Relaxed structures from a DFT study of C at the Σ9 (111)/(-1-15)[1-10] asymmetric tilt grain boundary in fcc Cu

They can include metastable forms and reference structures, such as a clean host or a free molecule. Learned potentials proposed many of the starting structures, and made any amorphous part.

A slab (CCu216), relaxed in r2SCAN with the first 36 atoms held:
217
Lattice="7.5851 0 0 0 13.1378 0 0 0 36.36" pbc="T T F"
Cu 0.634 2.524 16.839
Cu 3.162 2.524 16.839
Cu 5.69 2.524 16.839
Cu 1.898 9.424 17.022
Cu 4.426 9.424 17.022
Cu 6.955 9.424 17.022
Cu 0.634 4.901 17.358
Cu 3.162 4.901 17.358
Cu 5.69 4.901 17.358
Cu 0.634 11.555 17.568
Cu 3.162 11.555 17.568
Cu 5.69 11.555 17.568
Cu 1.898 0.599 17.704
Cu 4.426 0.599 17.704
Cu 6.955 0.599 17.704
Cu 0.634 7.413 17.713
Cu 3.162 7.413 17.713
Cu 5.69 7.413 17.713
Cu 1.898 3.541 19.184
Cu 4.426 3.541 19.184
Cu 6.955 3.541 19.184
Cu 0.634 10.026 19.457
Cu 3.162 10.026 19.457
Cu 5.69 10.026 19.457
Cu 0.634 1.389 19.61
Cu 3.162 1.389 19.61
Cu 5.69 1.389 19.61
Cu 0.634 5.734 19.612
Cu 3.162 5.734 19.612
Cu 5.69 5.734 19.612
Cu 1.898 12.249 19.642
Cu 4.426 12.249 19.642
Cu 6.955 12.249 19.642
Cu 1.898 7.91 19.709
Cu 4.426 7.91 19.709
Cu 6.955 7.91 19.709
C 0.654 0.08 6.357
Cu 1.962 11.856 6.438
Cu 6.932 11.854 6.439
Cu 0.651 5.739 6.536
Cu 3.179 5.729 6.531
Cu 5.708 5.728 6.531
Cu 4.447 11.864 6.493
Cu 1.918 7.935 6.799
Cu 4.441 7.919 6.808
Cu 6.965 7.935 6.8
Cu 4.444 1.248 7.039
Cu 1.948 1.33 6.973
Cu 6.941 1.326 6.974
Cu 1.921 3.795 7.623
Cu 4.444 3.751 7.589
Cu 6.965 3.792 7.619
Cu 0.655 10.03 7.572
Cu 3.188 10.035 7.574
Cu 5.704 10.035 7.575
Cu 0.65 12.707 8.42
Cu 3.185 12.7 8.395
Cu 5.702 12.699 8.396
Cu 1.915 6.17 8.546
Cu 4.444 6.153 8.542
Cu 6.972 6.17 8.545
Cu 0.65 2.063 9.017
Cu 3.177 2.052 9.002
Cu 5.708 2.05 9.001
Cu 4.446 8.537 9.166
Cu 1.92 8.556 9.154
Cu 6.974 8.555 9.155
Cu 1.915 10.962 9.681
Cu 4.441 10.958 9.687
Cu 6.966 10.961 9.681
Cu 0.649 4.424 9.781
Cu 3.181 4.416 9.776
Cu 5.702 4.417 9.775
Cu 1.916 0.309 10.432
Cu 4.439 0.309 10.427
Cu 6.963 0.309 10.433
Cu 0.649 6.887 10.576
Cu 3.175 6.878 10.577
Cu 5.713 6.881 10.576
Cu 1.913 2.713 11.112
Cu 4.439 2.712 11.116
Cu 6.962 2.712 11.114
Cu 0.648 9.299 11.18
Cu 3.176 9.295 11.187
Cu 5.705 9.296 11.185
Cu 0.641 11.708 11.738
Cu 3.169 11.707 11.746
Cu 5.698 11.707 11.746
Cu 1.908 5.146 11.837
Cu 4.437 5.145 11.833
Cu 6.966 5.144 11.837
Cu 0.642 1.035 12.505
Cu 3.172 1.033 12.517
Cu 5.696 1.033 12.515
Cu 1.91 7.625 12.657
Cu 4.438 7.618 12.654
Cu 6.968 7.624 12.656
Cu 0.641 3.448 13.187
Cu 3.169 3.452 13.188
Cu 5.699 3.452 13.188
Cu 1.903 10.015 13.231
Cu 4.433 10.012 13.23
Cu 6.963 10.015 13.231
Cu 1.899 12.432 13.77
Cu 4.43 12.431 13.768
Cu 6.961 12.433 13.77
Cu 0.64 5.858 13.871
Cu 3.17 5.856 13.872
Cu 5.698 5.857 13.871
Cu 1.904 1.81 14.596
Cu 4.433 1.814 14.602
Cu 6.96 1.81 14.596
Cu 0.64 8.388 14.811
Cu 3.169 8.386 14.804
Cu 5.697 8.385 14.803
Cu 1.899 4.142 15.294
Cu 4.429 4.144 15.294
Cu 6.959 4.142 15.295
Cu 0.632 10.786 15.261
Cu 3.16 10.785 15.258
Cu 5.689 10.784 15.258
Cu 0.638 0.057 15.727
Cu 3.167 0.055 15.724
Cu 5.694 0.055 15.724
Cu 1.901 6.535 15.861
Cu 4.428 6.537 15.862
Cu 6.956 6.535 15.862
Cu 0.639 2.891 21.511
Cu 3.167 2.891 21.512
Cu 5.696 2.891 21.511
Cu 1.903 0.657 21.645
Cu 4.432 0.658 21.645
Cu 6.96 0.658 21.645
Cu 1.903 5.021 21.62
Cu 4.431 5.021 21.62
Cu 6.96 5.021 21.62
Cu 1.905 9.425 21.642
Cu 4.433 9.425 21.643
Cu 6.962 9.425 21.642
Cu 0.639 7.205 21.716
Cu 3.167 7.205 21.716
Cu 5.696 7.205 21.716
Cu 0.64 11.578 21.662
Cu 3.168 11.578 21.663
Cu 5.696 11.578 21.663
Cu 1.912 2.143 23.637
Cu 4.44 2.143 23.637
Cu 6.969 2.143 23.637
Cu 0.646 4.309 23.67
Cu 3.175 4.309 23.67
Cu 5.703 4.309 23.67
Cu 1.91 6.487 23.738
Cu 4.438 6.488 23.739
Cu 6.966 6.487 23.738
Cu 0.647 8.693 23.721
Cu 3.175 8.693 23.723
Cu 5.704 8.693 23.722
Cu 1.911 10.877 23.722
Cu 4.439 10.877 23.722
Cu 6.968 10.877 23.722
Cu 0.647 13.072 23.698
Cu 3.175 13.072 23.697
Cu 5.704 13.072 23.697
Cu 0.647 1.405 25.727
Cu 3.175 1.405 25.727
Cu 5.703 1.405 25.726
Cu 1.911 3.587 25.738
Cu 4.439 3.587 25.737
Cu 6.967 3.587 25.737
Cu 0.647 5.765 25.781
Cu 3.175 5.765 25.781
Cu 5.704 5.765 25.781
Cu 1.911 7.96 25.786
Cu 4.44 7.96 25.786
Cu 6.968 7.96 25.786
Cu 0.646 10.152 25.783
Cu 3.175 10.152 25.783
Cu 5.703 10.152 25.783
Cu 1.91 12.347 25.767
Cu 4.439 12.347 25.767
Cu 6.967 12.347 25.767
Cu 1.921 0.68 27.8
Cu 4.449 0.68 27.8
Cu 6.977 0.68 27.799
Cu 0.655 2.864 27.797
Cu 3.184 2.865 27.798
Cu 5.712 2.864 27.798
Cu 1.92 5.046 27.827
Cu 4.448 5.047 27.827
Cu 6.977 5.046 27.827
Cu 0.656 7.237 27.841
Cu 3.185 7.237 27.84
Cu 5.713 7.237 27.84
Cu 1.92 9.428 27.84
Cu 4.448 9.429 27.84
Cu 6.977 9.428 27.84
Cu 0.656 11.621 27.826
Cu 3.185 11.622 27.826
Cu 5.713 11.622 27.826
Cu 1.924 2.137 29.844
Cu 4.453 2.137 29.845
Cu 6.981 2.137 29.844
Cu 0.661 13.09 29.849
Cu 5.717 13.09 29.85
Cu 0.66 4.319 29.862
Cu 3.188 4.319 29.862
Cu 5.716 4.319 29.862
Cu 1.925 6.509 29.879
Cu 4.453 6.509 29.879
Cu 6.981 6.508 29.879
Cu 0.66 8.702 29.881
Cu 3.188 8.702 29.882
Cu 5.716 8.702 29.882
Cu 1.924 10.897 29.871
Cu 4.453 10.897 29.872
Cu 6.981 10.896 29.871
Cu 3.189 13.09 29.85

A slab (CCu216), relaxed in r2SCAN with the first 36 atoms held:
217
Lattice="7.5851 0 0 0 13.1378 0 0 0 36.36" pbc="T T F"
Cu 0.634 2.524 16.839
Cu 3.162 2.524 16.839
Cu 5.69 2.524 16.839
Cu 1.898 9.424 17.022
Cu 4.426 9.424 17.022
Cu 6.955 9.424 17.022
Cu 0.634 4.901 17.358
Cu 3.162 4.901 17.358
Cu 5.69 4.901 17.358
Cu 0.634 11.555 17.568
Cu 3.162 11.555 17.568
Cu 5.69 11.555 17.568
Cu 1.898 0.599 17.704
Cu 4.426 0.599 17.704
Cu 6.955 0.599 17.704
Cu 0.634 7.413 17.713
Cu 3.162 7.413 17.713
Cu 5.69 7.413 17.713
Cu 1.898 3.541 19.184
Cu 4.426 3.541 19.184
Cu 6.955 3.541 19.184
Cu 0.634 10.026 19.457
Cu 3.162 10.026 19.457
Cu 5.69 10.026 19.457
Cu 0.634 1.389 19.61
Cu 3.162 1.389 19.61
Cu 5.69 1.389 19.61
Cu 0.634 5.734 19.612
Cu 3.162 5.734 19.612
Cu 5.69 5.734 19.612
Cu 1.898 12.249 19.642
Cu 4.426 12.249 19.642
Cu 6.955 12.249 19.642
Cu 1.898 7.91 19.709
Cu 4.426 7.91 19.709
Cu 6.955 7.91 19.709
C 1.916 6.698 6.314
Cu 0.592 5.37 6.414
Cu 3.242 5.373 6.418
Cu 5.709 5.382 6.471
Cu 1.916 12.005 6.456
Cu 4.446 11.995 6.452
Cu 6.971 11.995 6.454
Cu 0.609 7.895 6.985
Cu 3.223 7.895 6.986
Cu 1.919 1.26 7.061
Cu 4.447 1.252 7.067
Cu 6.975 1.252 7.066
Cu 5.707 7.802 7.055
Cu 5.707 10.207 7.613
Cu 4.451 3.647 7.665
Cu 6.964 3.646 7.666
Cu 1.916 3.655 7.664
Cu 0.645 10.26 7.655
Cu 3.184 10.26 7.657
Cu 4.446 6.137 8.439
Cu 6.967 6.137 8.438
Cu 1.913 6.153 8.446
Cu 0.652 12.709 8.416
Cu 3.179 12.71 8.418
Cu 5.707 12.695 8.413
Cu 0.65 2.011 9.074
Cu 3.179 2.012 9.072
Cu 5.706 1.99 9.087
Cu 1.913 8.59 9.067
Cu 4.441 8.579 9.055
Cu 6.971 8.578 9.053
Cu 1.912 10.983 9.749
Cu 4.446 10.973 9.742
Cu 6.963 10.974 9.742
Cu 0.645 4.426 9.761
Cu 3.176 4.427 9.761
Cu 5.704 4.422 9.77
Cu 1.911 0.295 10.471
Cu 4.436 0.284 10.472
Cu 6.975 0.286 10.471
Cu 0.644 6.883 10.501
Cu 3.177 6.882 10.501
Cu 5.703 6.883 10.495
Cu 1.91 2.726 11.133
Cu 4.438 2.722 11.139
Cu 6.967 2.723 11.137
Cu 0.641 9.273 11.146
Cu 3.176 9.274 11.143
Cu 5.702 9.273 11.149
Cu 1.906 5.164 11.809
Cu 4.433 5.166 11.816
Cu 6.964 5.166 11.816
Cu 0.642 11.687 11.791
Cu 3.17 11.69 11.79
Cu 5.699 11.689 11.786
Cu 0.644 1.038 12.531
Cu 3.171 1.039 12.531
Cu 5.699 1.031 12.528
Cu 1.905 7.61 12.61
Cu 4.436 7.61 12.62
Cu 6.958 7.61 12.619
Cu 0.642 3.469 13.19
Cu 3.168 3.469 13.19
Cu 5.698 3.467 13.187
Cu 1.903 9.986 13.222
Cu 4.43 9.991 13.223
Cu 6.96 9.992 13.222
Cu 1.902 12.429 13.786
Cu 4.431 12.426 13.788
Cu 6.959 12.427 13.787
Cu 0.64 5.867 13.866
Cu 3.163 5.866 13.865
Cu 5.694 5.864 13.863
Cu 1.904 1.82 14.607
Cu 4.433 1.819 14.602
Cu 6.96 1.819 14.601
Cu 0.638 8.373 14.788
Cu 3.168 8.373 14.787
Cu 5.696 8.377 14.795
Cu 1.9 4.149 15.298
Cu 4.428 4.148 15.294
Cu 6.957 4.148 15.296
Cu 0.632 10.775 15.255
Cu 3.157 10.775 15.254
Cu 5.687 10.775 15.254
Cu 0.637 0.058 15.729
Cu 3.166 0.057 15.729
Cu 5.694 0.058 15.73
Cu 1.9 6.537 15.864
Cu 4.428 6.536 15.859
Cu 6.955 6.535 15.86
Cu 0.641 2.892 21.51
Cu 3.169 2.892 21.51
Cu 5.698 2.892 21.511
Cu 1.904 0.659 21.646
Cu 4.433 0.659 21.646
Cu 6.961 0.659 21.646
Cu 1.904 5.023 21.621
Cu 4.432 5.022 21.621
Cu 6.961 5.022 21.621
Cu 1.904 9.426 21.642
Cu 4.433 9.426 21.643
Cu 6.961 9.426 21.643
Cu 0.639 7.207 21.716
Cu 3.167 7.207 21.715
Cu 5.696 7.207 21.715
Cu 0.64 11.58 21.663
Cu 3.168 11.58 21.663
Cu 5.696 11.58 21.662
Cu 1.912 2.145 23.637
Cu 4.441 2.145 23.637
Cu 6.969 2.145 23.637
Cu 0.647 4.311 23.671
Cu 3.175 4.311 23.671
Cu 5.704 4.311 23.671
Cu 1.911 6.49 23.739
Cu 4.439 6.49 23.738
Cu 6.968 6.49 23.737
Cu 0.649 8.695 23.722
Cu 3.176 8.695 23.723
Cu 5.705 8.695 23.723
Cu 1.911 10.88 23.722
Cu 4.44 10.88 23.721
Cu 6.968 10.88 23.722
Cu 0.647 13.075 23.698
Cu 3.175 13.074 23.698
Cu 5.704 13.075 23.699
Cu 0.648 1.408 25.727
Cu 3.176 1.408 25.727
Cu 5.705 1.408 25.727
Cu 1.912 3.59 25.738
Cu 4.44 3.59 25.738
Cu 6.969 3.59 25.738
Cu 0.647 5.768 25.781
Cu 3.176 5.768 25.781
Cu 5.704 5.769 25.781
Cu 1.912 7.963 25.786
Cu 4.44 7.963 25.785
Cu 6.969 7.963 25.785
Cu 0.647 10.156 25.783
Cu 3.176 10.156 25.783
Cu 5.704 10.156 25.782
Cu 1.911 12.35 25.767
Cu 4.44 12.35 25.768
Cu 6.968 12.35 25.768
Cu 1.922 0.683 27.801
Cu 4.451 0.684 27.8
Cu 6.979 0.683 27.8
Cu 0.657 2.867 27.798
Cu 3.185 2.867 27.798
Cu 5.714 2.868 27.798
Cu 1.921 5.049 27.827
Cu 6.978 5.05 27.827
Cu 4.45 5.05 27.827
Cu 0.657 7.24 27.84
Cu 3.186 7.24 27.84
Cu 5.714 7.241 27.84
Cu 1.921 9.432 27.839
Cu 4.449 9.432 27.839
Cu 6.977 9.432 27.839
Cu 0.657 11.625 27.826
Cu 3.186 11.625 27.826
Cu 5.714 11.626 27.826
Cu 1.926 2.141 29.844
Cu 4.454 2.14 29.845
Cu 6.982 2.14 29.845
Cu 0.661 4.323 29.861
Cu 3.189 4.323 29.862
Cu 5.718 4.323 29.862
Cu 1.926 6.512 29.877
Cu 4.454 6.512 29.878
Cu 6.982 6.512 29.878
Cu 0.661 8.705 29.88
Cu 3.189 8.705 29.88
Cu 5.718 8.705 29.881
Cu 1.925 10.9 29.871
Cu 4.454 10.9 29.871
Cu 6.982 10.9 29.871
Cu 0.662 13.093 29.851
Cu 3.191 13.093 29.851
Cu 5.719 13.093 29.851

A slab (Cu216), relaxed in r2SCAN with the first 36 atoms held:
216
Lattice="7.5851 0 0 0 13.1378 0 0 0 36.36" pbc="T T F"
Cu 0.634 2.524 16.839
Cu 3.162 2.524 16.839
Cu 5.69 2.524 16.839
Cu 1.898 9.424 17.022
Cu 4.426 9.424 17.022
Cu 6.955 9.424 17.022
Cu 0.634 4.901 17.358
Cu 3.162 4.901 17.358
Cu 5.69 4.901 17.358
Cu 0.634 11.555 17.568
Cu 3.162 11.555 17.568
Cu 5.69 11.555 17.568
Cu 1.898 0.599 17.704
Cu 4.426 0.599 17.704
Cu 6.955 0.599 17.704
Cu 0.634 7.413 17.713
Cu 3.162 7.413 17.713
Cu 5.69 7.413 17.713
Cu 1.898 3.541 19.184
Cu 4.426 3.541 19.184
Cu 6.955 3.541 19.184
Cu 0.634 10.026 19.457
Cu 3.162 10.026 19.457
Cu 5.69 10.026 19.457
Cu 0.634 1.389 19.61
Cu 3.162 1.389 19.61
Cu 5.69 1.389 19.61
Cu 0.634 5.734 19.612
Cu 3.162 5.734 19.612
Cu 5.69 5.734 19.612
Cu 1.898 12.249 19.642
Cu 4.426 12.249 19.642
Cu 6.955 12.249 19.642
Cu 1.898 7.91 19.709
Cu 4.426 7.91 19.709
Cu 6.955 7.91 19.709
Cu 0.653 5.422 6.479
Cu 3.183 5.421 6.479
Cu 5.71 5.421 6.48
Cu 1.918 11.993 6.457
Cu 4.446 11.992 6.457
Cu 6.974 11.992 6.457
Cu 1.921 1.259 7.063
Cu 4.449 1.259 7.063
Cu 6.978 1.259 7.063
Cu 0.654 7.824 7.066
Cu 3.183 7.823 7.066
Cu 5.711 7.822 7.066
Cu 0.654 10.23 7.64
Cu 3.182 10.23 7.64
Cu 5.71 10.229 7.639
Cu 1.918 3.668 7.663
Cu 4.446 3.667 7.662
Cu 6.975 3.667 7.662
Cu 1.917 6.147 8.436
Cu 4.445 6.146 8.437
Cu 6.974 6.146 8.437
Cu 0.653 12.707 8.413
Cu 3.182 12.706 8.413
Cu 5.71 12.706 8.413
Cu 0.653 2.013 9.069
Cu 3.182 2.013 9.069
Cu 5.71 2.013 9.069
Cu 1.917 8.581 9.07
Cu 4.445 8.581 9.07
Cu 6.973 8.581 9.07
Cu 1.914 10.979 9.74
Cu 4.443 10.979 9.74
Cu 6.971 10.979 9.74
Cu 0.65 4.429 9.765
Cu 3.178 4.429 9.765
Cu 5.707 4.429 9.765
Cu 1.914 0.294 10.466
Cu 4.442 0.294 10.466
Cu 6.971 0.294 10.466
Cu 0.65 6.883 10.499
Cu 3.178 6.882 10.499
Cu 5.707 6.882 10.499
Cu 1.912 2.726 11.134
Cu 4.44 2.726 11.134
Cu 6.968 2.726 11.134
Cu 0.647 9.278 11.149
Cu 3.176 9.278 11.149
Cu 5.704 9.278 11.149
Cu 1.909 5.165 11.82
Cu 4.437 5.165 11.82
Cu 6.966 5.165 11.82
Cu 0.644 11.694 11.786
Cu 3.172 11.694 11.786
Cu 5.7 11.694 11.786
Cu 0.643 1.037 12.529
Cu 3.172 1.037 12.529
Cu 5.7 1.037 12.529
Cu 1.908 7.609 12.612
Cu 4.436 7.609 12.612
Cu 6.965 7.609 12.612
Cu 0.642 3.467 13.189
Cu 3.17 3.467 13.189
Cu 5.699 3.467 13.189
Cu 1.904 9.993 13.22
Cu 4.433 9.993 13.22
Cu 6.961 9.993 13.22
Cu 1.903 12.428 13.786
Cu 4.431 12.428 13.786
Cu 6.959 12.428 13.786
Cu 0.639 5.866 13.868
Cu 3.167 5.866 13.868
Cu 5.696 5.866 13.868
Cu 1.905 1.819 14.603
Cu 4.433 1.819 14.603
Cu 6.961 1.819 14.603
Cu 0.639 8.374 14.784
Cu 3.168 8.374 14.783
Cu 5.696 8.374 14.784
Cu 1.901 4.149 15.295
Cu 4.43 4.149 15.295
Cu 6.958 4.149 15.296
Cu 0.633 10.774 15.254
Cu 3.161 10.774 15.254
Cu 5.689 10.774 15.254
Cu 0.638 0.057 15.729
Cu 3.167 0.058 15.729
Cu 5.695 0.058 15.729
Cu 1.901 6.538 15.862
Cu 4.429 6.538 15.862
Cu 6.957 6.538 15.862
Cu 0.641 2.892 21.511
Cu 3.169 2.892 21.511
Cu 5.698 2.892 21.511
Cu 1.905 0.659 21.645
Cu 4.433 0.659 21.645
Cu 6.961 0.659 21.645
Cu 1.904 5.022 21.621
Cu 4.432 5.022 21.621
Cu 6.961 5.022 21.62
Cu 1.905 9.426 21.643
Cu 4.434 9.426 21.643
Cu 6.962 9.426 21.643
Cu 0.639 7.206 21.716
Cu 3.168 7.206 21.716
Cu 5.696 7.206 21.715
Cu 0.64 11.579 21.663
Cu 3.169 11.579 21.663
Cu 5.697 11.579 21.663
Cu 1.914 2.144 23.637
Cu 4.442 2.144 23.637
Cu 6.971 2.144 23.637
Cu 0.648 4.311 23.671
Cu 3.176 4.311 23.671
Cu 5.705 4.311 23.671
Cu 1.912 6.489 23.739
Cu 4.44 6.489 23.738
Cu 6.968 6.489 23.738
Cu 0.649 8.694 23.723
Cu 3.178 8.694 23.723
Cu 5.706 8.694 23.723
Cu 1.913 10.879 23.722
Cu 4.441 10.879 23.722
Cu 6.969 10.879 23.722
Cu 0.649 13.073 23.698
Cu 3.177 13.073 23.698
Cu 5.705 13.073 23.698
Cu 0.649 1.407 25.727
Cu 3.177 1.407 25.727
Cu 5.705 1.407 25.727
Cu 1.913 3.589 25.738
Cu 4.441 3.589 25.738
Cu 6.969 3.589 25.738
Cu 0.648 5.767 25.782
Cu 3.177 5.767 25.782
Cu 5.705 5.767 25.782
Cu 1.913 7.962 25.786
Cu 4.441 7.962 25.786
Cu 6.97 7.962 25.786
Cu 0.648 10.154 25.784
Cu 3.176 10.154 25.784
Cu 5.705 10.154 25.784
Cu 1.912 12.349 25.768
Cu 4.441 12.349 25.768
Cu 6.969 12.349 25.768
Cu 1.923 0.682 27.801
Cu 4.451 0.682 27.801
Cu 6.98 0.682 27.801
Cu 0.657 2.866 27.799
Cu 3.186 2.866 27.799
Cu 5.714 2.866 27.799
Cu 1.922 5.048 27.828
Cu 4.45 5.048 27.828
Cu 6.978 5.048 27.828
Cu 0.658 7.239 27.841
Cu 3.187 7.239 27.841
Cu 5.715 7.239 27.841
Cu 1.922 9.431 27.84
Cu 4.45 9.431 27.84
Cu 6.979 9.431 27.84
Cu 0.658 11.624 27.827
Cu 3.186 11.624 27.827
Cu 5.715 11.624 27.827
Cu 1.927 2.139 29.846
Cu 4.455 2.139 29.846
Cu 6.983 2.139 29.846
Cu 0.662 4.321 29.863
Cu 3.19 4.321 29.863
Cu 5.718 4.321 29.863
Cu 1.927 6.511 29.879
Cu 4.455 6.511 29.879
Cu 6.983 6.511 29.879
Cu 0.662 8.704 29.882
Cu 3.19 8.704 29.882
Cu 5.719 8.704 29.882
Cu 1.927 10.899 29.872
Cu 4.455 10.899 29.872
Cu 6.983 10.899 29.872
Cu 0.663 13.092 29.851
Cu 3.191 13.092 29.851
Cu 5.72 13.092 29.851
